Relaxed surfaces of AlCuS2 (P-4m2)

Miller indices refer to the conventional cell with roughly a = 3.7 Å, c = 5.2 Å. A slab's termination, or an adsorbate's site, needn't be the most stable one. Unless it was free, the lattice is the bulk crystal's, which may come from another functional.

A (001) slab with H2O added as an adsorbate (4 Al, 4 Cu, 2 H, 1 O and 8 S atoms), relaxed in r2SCAN+rVV10 with the first 11 atoms held:
19
Lattice="5.2323 0 0 0 5.2323 0 0 0 24.7476" pbc="T T F"
Cu 2.616 0 6.839
S 4.09 1.474 7.106
S 1.142 3.759 7.106
Al 0 0 8.448
Al 2.616 2.616 8.448
S 1.328 1.288 9.786
S 3.905 3.944 9.786
Cu 0 2.616 11.082
Cu 2.616 0 11.165
S 3.944 1.328 12.461
S 1.288 3.905 12.461
Al 2.612 2.623 13.787
Al 0 5.221 13.79
S 1.437 1.188 15.118
S 3.789 4.062 15.118
Cu 5.012 2.408 15.718
H 3.025 1.297 16.929
H 4.222 0.421 17.236
O 3.936 1.344 17.265

A (001) slab (4 Al, 4 Cu and 8 S atoms), relaxed in r2SCAN+rVV10 with the first 11 atoms held:
16
Lattice="5.2323 0 0 0 5.2323 0 0 0 24.7476" pbc="T T F"
Cu 2.616 0 6.839
S 4.09 1.474 7.106
S 1.142 3.759 7.106
Al 0 0 8.448
Al 2.616 2.616 8.448
S 1.328 1.288 9.786
S 3.905 3.944 9.786
Cu 0 2.616 11.082
Cu 2.616 0 11.165
S 3.944 1.328 12.461
S 1.288 3.905 12.461
Al 0.001 0.001 13.798
Al 2.617 2.617 13.798
S 1.475 1.142 15.139
S 3.758 4.092 15.139
Cu 0.002 2.618 15.399
